Relaxed structures: amorphous Zn59Ge21Hf14Sn6 oxide

A learned potential made each cell by melting and quenching, and DFT then relaxed it at 0 K.

A cell of the glass, with its volume free (Ge9Hf6O59Sn2Zn25), relaxed in r2SCAN+rVV10:
101
Lattice="10.7847 0 0 0 10.7847 0 0 0 10.7847" pbc="T T T"
O 9.991 7.202 0.082
Ge 8.682 0.773 0.437
O 2.506 1.828 0.636
O 10.321 1.349 0.7
Zn 0.78 6.063 0.823
O 7.405 1.787 0.925
Zn 9.92 8.873 0.925
Zn 8.622 5.794 1.115
O 2.632 4.464 1.207
O 5.929 10.006 1.378
O 6.902 4.522 1.522
O 8.657 10.153 1.499
Zn 5.93 6.437 1.655
O 1.949 7.412 1.722
Ge 2.045 9.149 1.663
O 10.306 5.036 1.845
O 7.641 7.153 2.045
O 0.437 9.659 2.243
Zn 2.743 2.719 2.458
O 3.28 10.007 2.544
Zn 10.292 1.259 2.621
Hf 7.153 2.852 2.602
Zn 7.453 8.937 2.558
O 5.207 1.921 2.767
Zn 2.726 5.918 2.769
O 4.435 6.843 2.794
O 9.113 2.946 3.022
Hf 5.075 10.703 3.05
O 0.887 2.539 3.249
Ge 10.613 4.064 3.318
O 1.363 5.033 3.86
O 5.791 8.927 4.002
Zn 10.408 9.282 3.997
O 6.963 1.171 4.235
O 3.494 3.19 4.154
O 6.542 3.863 4.349
O 8.437 9.308 4.32
O 10.095 0.537 4.416
Ge 4.587 7.476 4.44
O 4.292 0.563 4.899
O 9.899 4.544 4.939
Hf 5.24 2.494 5.013
O 0.526 7.936 5.049
Zn 0.85 1.542 5.084
Zn 7.933 4.899 5.138
O 3.402 6.222 5.099
O 8.646 6.757 5.273
Sn 8.353 0.323 5.433
O 5.919 6.755 5.378
Hf 2.526 4.358 5.493
O 1.611 10.572 5.513
O 3.724 8.632 5.625
Hf 7.31 8.164 5.718
Sn 10.508 6.31 5.835
Ge 3.274 10.319 5.886
O 1.395 2.877 6.284
O 6.929 10.046 6.439
O 4.327 3.879 6.456
Zn 0.664 9.169 6.57
Zn 5.468 5.486 6.811
O 1.408 5.627 6.781
O 5.888 1.887 6.941
Zn 2.867 7.137 6.892
O 9.595 9.666 6.872
O 7.313 4.806 7.012
O 8.929 1.332 7.137
O 3.672 10.767 7.54
Zn 5.593 10.758 7.52
O 7.259 7.63 7.691
O 10.082 6.805 7.804
Zn 0.402 2.621 7.917
O 1.907 8.549 7.896
O 4.312 6.447 8.038
Zn 4.809 2.943 8.13
O 9.847 4.023 8.295
Ge 9.757 10.77 8.285
Zn 7.327 1.676 8.388
Ge 8.188 4.516 8.503
O 0.512 0.806 8.621
Zn 0.612 5.294 8.61
Zn 3.122 9.618 9.016
Zn 5.82 7.312 9.062
Hf 8.759 7.662 9.089
O 7.065 3.366 9.249
O 1.533 3.586 9.298
O 5.86 0.434 9.408
O 10.059 9.303 9.434
O 8.522 0.553 9.484
Zn 0.893 8.135 9.522
O 8.119 5.797 9.735
O 4.293 3.506 9.834
Zn 3.55 6.187 9.887
O 1.678 6.369 9.875
O 4.615 8.784 9.854
O 7.289 8.679 10.121
Ge 5.96 9.794 10.418
Zn 1.12 0.752 10.523
Ge 2.681 3.375 10.578
Zn 5.984 4.241 10.626
O 5.293 6.11 10.611
O 1.897 9.664 10.707

A cell of the glass, with its volume free (Ge8Hf6O58Sn3Zn24), relaxed in r2SCAN+rVV10:
99
Lattice="10.7687 0 0 0 10.7687 0 0 0 10.7687" pbc="T T T"
O 10.056 2.573 0.007
Zn 2.667 5.119 0.019
O 10.635 10.35 0.031
O 4.632 2.03 0.084
O 1.862 1.159 0.289
Ge 3.566 0.635 0.439
Zn 10.709 4.421 0.369
Zn 0.692 8.379 0.39
O 4.539 4.963 0.594
O 7.271 3.496 0.708
Zn 7.911 5.3 1.213
O 5.161 7.599 1.18
Hf 10.714 1.076 1.372
Sn 5.391 3.328 1.486
O 1.534 4.612 1.521
Zn 8.334 8.394 1.565
Zn 7.48 0.66 1.653
O 10.173 7.879 1.664
O 1.98 7.852 1.945
O 3.866 10.504 1.902
Zn 3.708 8.533 2.025
O 9.064 1.506 2.534
O 6.034 1.671 2.557
O 3.647 2.863 2.627
O 7.591 6.836 2.576
O 9.299 4.836 2.705
Zn 5.581 6.428 2.696
O 0.931 2.167 2.8
Ge 2.024 3.525 2.779
O 7.645 9.751 2.839
O 0.462 10.326 2.79
O 5.902 4.603 2.984
Hf 0.635 8.409 3.245
Zn 4.238 0.992 3.405
Zn 8.905 3.13 3.542
Ge 8.792 6.175 3.75
O 4.627 7.756 3.747
Zn 6.059 9.043 3.736
Zn 1.019 0.685 4.232
Zn 6.986 1.206 4.25
O 1.665 4.245 4.339
O 9.823 7.501 4.296
O 5.456 10.723 4.619
Zn 5.66 3.889 4.7
Zn 8.636 9.307 4.681
O 2.863 0.848 4.829
O 1.976 8.424 4.874
O 7.35 2.958 4.991
O 7.93 5.677 5.176
O 9.735 3.877 5.292
Zn 3.623 7.393 5.315
O 6.966 8.564 5.497
O 10.332 9.909 5.538
Ge 0.643 3.548 5.591
O 7.916 0.286 5.727
O 0.394 1.759 5.744
O 4.087 3.624 5.765
Zn 2.992 9.975 5.771
Zn 6.902 6.881 6.31
Zn 3.393 1.878 6.413
Zn 0.626 8.637 6.508
Hf 8.111 4.028 6.617
Hf 6.002 10.246 6.562
Sn 9.627 0.75 6.661
O 6.144 5.026 6.695
O 4.404 8.952 6.749
O 3.791 6.367 6.94
O 1.314 4.228 7.003
Ge 4.412 4.725 7.131
O 5.112 1.151 7.184
O 2.057 9.778 7.473
O 1.32 7.281 7.618
O 8.798 2.302 7.695
O 9.318 5.305 7.74
Zn 0.437 5.682 8.048
O 2.307 1.609 8.12
O 7.677 7.173 8.16
O 7.189 9.888 8.178
Hf 3.096 8.048 8.321
O 10.318 10.722 8.315
O 4.015 3.826 8.565
Zn 1.956 3.353 8.653
O 7.381 4.059 8.733
Zn 4.453 1.776 8.866
Ge 8.137 5.693 9.131
Ge 6.919 8.466 9.156
Hf 1.476 10.751 9.186
O 5.234 8.023 9.258
O 1.15 4.728 9.635
O 3.712 10.67 9.625
Zn 8.979 10.304 9.705
O 3.404 6.583 9.769
O 1.889 8.846 9.818
Sn 8.252 2.641 9.884
O 6.782 6.148 10.362
O 7.734 0.842 10.481
O 9.235 5.531 10.504
Ge 5.038 6.575 10.523
O 7.998 8.773 10.48

A cell of the glass, with its volume free (Ge9Hf6O59Sn2Zn25), relaxed in r2SCAN+rVV10:
101
Lattice="10.6851 0 0 0 10.6851 0 0 0 10.6851" pbc="T T T"
O 0.911 1.548 0.023
O 10.134 7.503 0.184
O 4.858 2.653 0.307
Ge 4.429 4.484 0.286
O 1.483 9.607 0.318
O 2.658 4.507 0.428
O 4.913 6.284 0.389
Ge 3.834 7.71 0.441
O 6.939 10.34 0.433
O 10.679 3.974 0.787
Zn 9.848 1.296 0.862
O 2.236 7.154 0.887
O 7.496 7.7 0.96
Zn 1.839 2.816 1.08
O 9.587 10.116 1.22
O 4.567 9.01 1.42
Ge 7.969 9.348 1.514
O 8.519 4.722 1.551
Hf 0.4 8.627 1.721
Zn 8.993 6.602 1.785
O 3.165 1.554 2.056
O 4.818 4.303 2.092
Ge 4.706 2.417 2.23
Zn 1.943 5.596 2.225
Zn 6.984 3.981 2.304
O 6.44 2.078 2.484
Ge 10.21 3.831 2.497
O 0.299 6.652 2.548
O 9.84 2.11 2.679
O 1.396 3.766 2.82
O 9.153 8.406 2.806
Zn 2.461 0.113 3.147
Ge 5.275 9.028 3.054
O 6.924 9.641 3.084
O 1.66 9.054 3.252
Zn 7.379 1.065 3.816
O 4.908 7.51 3.765
Zn 4.775 5.583 3.854
O 4.17 10.069 3.937
O 9.799 4.583 4.018
O 4.353 2.685 4.143
O 6.46 4.653 4.061
O 2.821 5.897 4.139
Zn 2.398 3.065 4.254
Zn 2.947 7.984 4.305
O 8.947 0.238 4.378
Zn 10.528 1.285 4.361
Zn 10.639 6.324 4.414
O 1.818 1.159 4.765
Hf 8.78 8.975 4.842
Zn 8.159 5.167 4.912
O 8.885 6.981 5.115
Zn 4.3 0.741 5.224
O 6.171 1.188 5.398
O 7.976 3.042 5.438
Hf 5.89 3.26 5.51
O 10.357 9.303 6.048
O 2.025 3.689 6.069
O 7.235 9.117 6.14
O 4.631 4.914 6.217
O 0.66 6.207 6.212
O 10.484 1.938 6.293
Sn 2.657 5.58 6.261
O 2.965 7.751 6.281
O 7.346 5.457 6.65
Zn 1.048 8.157 6.726
Ge 8.903 2.538 6.83
O 3.76 1.283 6.943
Hf 1.812 1.841 6.908
Zn 6.706 0.11 6.965
Zn 7.384 7.406 6.985
O 6 2.986 7.538
Zn 9.956 5.658 7.509
Zn 10.006 10.548 7.515
O 8.372 1.045 7.577
O 9.196 3.821 7.969
Zn 3.968 7.544 8.004
Sn 6.073 4.974 8.057
O 1.164 0.31 8.213
O 2.678 5.995 8.295
O 5.843 6.997 8.333
O 8.784 7.068 8.376
O 2.494 2.701 8.598
O 0.697 8.175 8.623
O 5.91 0.528 8.728
Hf 4.487 2.076 8.797
O 9.075 9.814 9.115
O 4.582 4.266 9.196
Zn 1.904 4.363 9.202
O 0.147 5.198 9.263
Ge 9.737 8.231 9.28
Zn 7.758 0.685 9.605
O 3.998 8.571 9.627
O 3.509 0.556 9.848
O 7.277 5.002 9.766
Zn 1.295 6.743 9.803
Ge 1.777 0.246 9.912
Hf 9.136 4.137 10.094
Zn 6.738 6.884 10.131
Zn 5.157 10.125 10.249
O 8.662 2.252 10.336

A cell of the glass, with its volume free (Ge9Hf5O58Sn3Zn24), relaxed in r2SCAN+rVV10:
99
Lattice="10.7006 0 0 0 10.7006 0 0 0 10.7006" pbc="T T T"
Zn 7.375 5.302 0.236
O 9.36 4.574 0.27
O 7.803 1.306 0.556
O 4.703 2.24 0.681
O 8.988 9.079 0.729
O 10.324 1.104 0.83
O 0.972 3.455 0.948
Zn 4.603 4.218 1.043
Zn 9.048 2.784 1.084
Ge 8.889 0.047 1.209
Ge 1.29 0.574 1.167
O 6.235 8.731 1.176
O 3.758 7.22 1.41
O 6.519 4.031 1.548
O 3.771 10.131 1.548
Zn 6.384 1.922 1.719
O 0.229 6.965 1.796
O 7.941 6.225 1.877
Ge 4.661 8.67 1.939
O 0.852 9.784 1.938
Zn 7.847 8.108 2.13
O 2.114 1.597 2.361
O 3.237 4.351 2.428
Zn 9.764 5.474 2.381
Ge 1.814 3.366 2.486
Ge 0.843 8.274 2.803
O 8.574 0.255 2.908
O 8.952 3.516 2.857
Zn 3.863 0.801 2.996
Zn 3.531 6.147 3.19
O 5.591 1.438 3.324
Hf 7.239 4.845 3.353
O 2.401 7.92 3.504
O 5.518 5.812 3.68
O 4.957 8.763 3.666
O 0.879 3.744 3.912
O 7.975 8.334 4.083
O 8.905 5.71 4.231
O 10.505 8.536 4.164
Zn 9.808 2.818 4.48
O 2.99 0.025 4.62
Sn 8.867 10.123 4.667
Zn 5.382 2.629 4.762
O 3.398 2.515 4.921
Sn 3.408 8.826 5.022
O 6.934 3.7 5.078
O 3.016 5.882 5.116
Zn 6.395 8.497 5.163
O 10.124 0.866 5.288
Zn 2.314 4.067 5.3
Hf 9.41 7.186 5.434
Zn 4.976 5.905 5.523
O 7.097 10.322 5.652
Ge 3.504 1.076 6.073
O 4.851 7.794 6.081
O 9.317 3.231 6.34
O 9.594 9.104 6.336
Zn 0.69 10.189 6.369
O 0.045 6.178 6.498
O 2.044 8.65 6.511
O 5.121 1.865 6.663
Zn 1.902 6.58 6.654
O 7.757 7.061 6.651
O 4.354 10.201 6.742
O 5.53 4.894 7.004
O 2.011 0.974 7.06
Hf 7.172 3.564 7.126
Zn 9.546 1.495 7.207
O 2.275 4.237 7.231
Zn 10.326 4.534 7.347
Hf 6.256 0.182 7.389
O 7.607 1.652 7.652
Zn 3.949 8.464 7.744
O 8.392 4.86 8.143
Zn 1.747 2.495 8.185
O 3.188 6.608 8.174
Zn 8.977 9.323 8.197
O 10.325 0.056 8.257
Hf 4.01 4.664 8.278
Ge 8.014 6.577 8.326
O 7.07 9.384 8.481
O 0.18 3.383 8.895
O 3.448 2.826 9.027
O 5.968 3.499 9
O 9.359 7.522 8.983
O 5.213 0.546 9.248
Zn 1.088 10.058 9.153
O 6.768 6.56 9.574
Ge 4.97 2.217 9.665
O 4.258 8.566 9.659
Zn 6.278 8.46 9.961
O 1.081 5.923 10.092
O 1.478 8.463 10.066
O 3.994 5.286 10.242
Sn 2.909 7.019 10.201
O 2.083 0.582 10.307
Ge 0.301 4.399 10.323
Zn 3.847 10.374 10.329
Zn 10.465 7.612 10.598

A cell of the glass, with its volume free (Ge9Hf6O59Sn2Zn25), relaxed in r2SCAN+rVV10:
101
Lattice="10.7043 0 0 0 10.7043 0 0 0 10.7043" pbc="T T T"
Zn 5.97 8.909 0.022
O 8.537 2.054 0.272
Hf 7.176 3.546 0.289
Ge 0.566 10.343 0.309
O 0.437 1.37 0.372
Sn 3.677 2.923 0.468
O 9.618 9.711 0.458
Zn 8.075 0.274 0.79
Zn 3.123 7.93 0.848
O 9.271 5.968 0.906
O 4.154 4.814 1.015
Zn 3.544 0.045 1.219
O 4.726 9.3 1.449
O 1.804 9.608 1.367
Zn 10.614 4.796 1.605
O 4.58 1.638 1.864
O 2.213 3.385 1.869
Zn 8.905 7.289 2.219
O 6.645 3.493 2.255
Ge 3.038 5.203 2.433
O 3.545 6.923 2.377
O 7.181 0.713 2.641
O 10.068 3.353 2.815
O 1.28 5.606 2.769
Ge 5.952 1.997 2.884
O 7.486 8.717 2.887
Zn 5.863 9.851 2.9
O 10.589 0.515 3.019
Sn 1.011 2.188 3.07
O 7.414 6.1 3.104
Zn 0.79 9.528 3.177
O 10.467 7.883 3.288
Zn 5.947 4.911 3.6
O 4.053 4.521 3.691
Zn 8.866 0.994 3.8
O 2.685 1.464 3.859
Ge 6.915 7.487 4.007
Zn 3.629 7.782 4.102
Ge 0.602 6.599 4.249
O 2.245 9.118 4.332
O 9.88 5.544 4.441
O 5.431 2.101 4.541
O 4.971 9.865 4.591
Zn 3.564 2.972 4.743
Ge 9.764 3.796 4.747
O 5.34 7.057 4.722
O 8.39 2.651 4.777
Zn 3.234 0.009 4.963
O 0.613 2.917 4.979
O 2.219 6.537 5.042
O 8.943 10.64 5.436
O 6.452 4.753 5.509
O 7.537 7.919 5.641
Zn 6.708 2.84 5.771
Zn 9.303 8.734 5.858
O 0.057 7.534 5.971
Zn 6.096 9.553 6.058
Zn 1.655 8.706 6.176
O 2.995 3.81 6.358
O 9.759 4.175 6.63
Zn 2.835 5.768 6.707
Hf 6.247 6.317 6.673
O 2.233 10.514 6.68
Zn 1.115 3.361 6.854
Ge 8.617 0.392 7.116
O 6.823 0.257 7.182
Zn 10.071 6.073 7.174
O 5.484 8.19 7.322
O 6.415 2.873 7.706
Zn 4.417 3.656 7.711
Zn 8.155 3.803 7.691
O 2.622 7.814 7.727
O 9.297 9.616 7.745
O 4.684 5.65 7.781
O 7.862 5.937 7.766
O 4.025 1.758 7.921
O 1.23 5.297 7.903
O 9.011 1.75 8.121
Hf 2.409 0.69 8.439
O 0.998 2.144 8.388
Ge 4.141 8.428 8.397
Hf 5.736 1.085 8.751
O 4.233 10.138 8.769
O 10.007 7.174 8.919
Zn 1.078 7.89 9.06
Zn 8.942 8.971 9.45
O 1.225 9.849 9.423
O 3.192 4.105 9.488
O 8.735 4.097 9.593
Ge 1.699 5.088 9.591
Hf 10.146 2.525 9.734
Hf 8.391 6.22 9.824
Zn 4.733 5.7 9.95
O 4.448 7.674 9.976
O 6.69 10.658 10.144
O 5.599 2.614 10.239
O 7.525 7.95 10.245
O 6.587 5.335 10.341
O 3.064 1.183 10.441
O 1.904 6.647 10.388
O 0.519 4.13 10.468

A cell of the glass, with its volume free (Ge8Hf6O58Sn3Zn24), relaxed in r2SCAN+rVV10:
99
Lattice="10.7595 0 0 0 10.7595 0 0 0 10.7595" pbc="T T T"
O 9.245 4.468 0.223
Zn 3.311 1.288 0.274
O 6.379 4.691 0.329
O 10.613 10.335 0.255
O 3.848 5.683 0.432
Sn 8.599 0.55 0.477
O 4.286 2.88 0.517
Hf 0.145 8.355 0.646
O 0.755 6.319 0.743
O 5.92 7.621 0.835
Zn 5.643 9.591 1.009
Zn 7.869 7.808 1.08
O 2.378 8.535 1.136
Ge 7.883 4.454 1.273
Ge 3.923 4.275 1.531
O 7.545 9.881 1.481
Zn 0.572 0.858 1.749
O 2.37 0.926 1.917
O 2.194 4.149 1.956
O 9.565 1.163 2.12
O 7.886 6.091 2.124
Ge 1.192 5.555 2.247
O 10.01 8.492 2.506
O 4.413 9.663 2.522
Zn 5.908 6.601 2.608
O 7.6 3.421 2.67
O 4.978 4.876 2.803
Ge 3.052 8.328 2.758
O 10.545 5.054 3.225
O 1.876 6.862 3.249
Zn 8.418 9.563 3.243
Hf 3.554 0.599 3.515
Zn 8.798 2.184 3.59
O 4.253 2.459 3.563
Zn 9.041 6.616 3.561
O 4.294 7.325 3.57
O 7.175 8.048 3.735
Zn 5.898 3.48 3.842
O 2.244 9.441 3.884
Zn 0.378 8.762 4.157
Zn 5.489 9.005 4.166
O 8.22 0.31 4.395
O 5.354 0.173 4.589
O 10.468 2.688 4.563
Ge 0.347 4.31 4.793
O 2.099 4.46 4.768
Zn 3.232 6.142 4.802
O 10.252 7.241 4.965
O 2.478 1.027 5.094
O 7.097 2.531 5.189
Zn 3.134 2.872 5.161
Ge 6.804 0.799 5.336
O 10.646 10.231 5.331
O 8.062 5.738 5.54
Zn 6.89 7.289 5.639
O 5.449 4.575 5.808
Zn 10.738 1.403 5.91
O 5.234 8.102 5.878
Zn 1.797 10.185 5.981
O 10.512 4.926 6.291
Zn 7.268 4.127 6.402
Ge 9.511 6.455 6.368
Zn 9.046 10.05 6.421
O 8.356 8.106 6.667
O 3.486 6.14 6.799
O 2.145 8.515 6.843
O 7.041 10.698 6.826
O 3.448 3.08 7.113
Ge 4.34 4.619 7.183
O 1.223 0.928 7.334
O 9.41 1.18 7.43
Hf 4.066 8.225 7.415
O 4.085 10.343 7.681
Zn 3.044 1.292 7.834
Zn 0.645 8.01 7.935
O 8.236 4.009 8.041
O 9.877 6.699 8.116
O 10.04 9.446 8.224
O 6.179 1.943 8.412
O 6.118 8.685 8.408
Hf 5.867 10.665 8.626
Sn 8.227 2.179 8.722
Hf 8.168 8.374 8.705
O 5.082 4.736 8.768
Hf 0.167 0.346 8.94
O 7.337 6.58 9.228
Zn 8.904 5.347 9.336
O 3.985 7.499 9.327
O 7.796 10.348 9.525
O 2.16 0.569 9.659
O 1.376 8.319 9.689
O 9.834 1.705 9.915
Zn 5.749 3.114 9.992
Sn 5.523 6.299 10.062
Zn 2.968 9.522 10.134
O 4.711 10.58 10.406
Zn 2.463 6.805 10.471
O 9.204 7.962 10.494
O 7.416 2.095 10.693
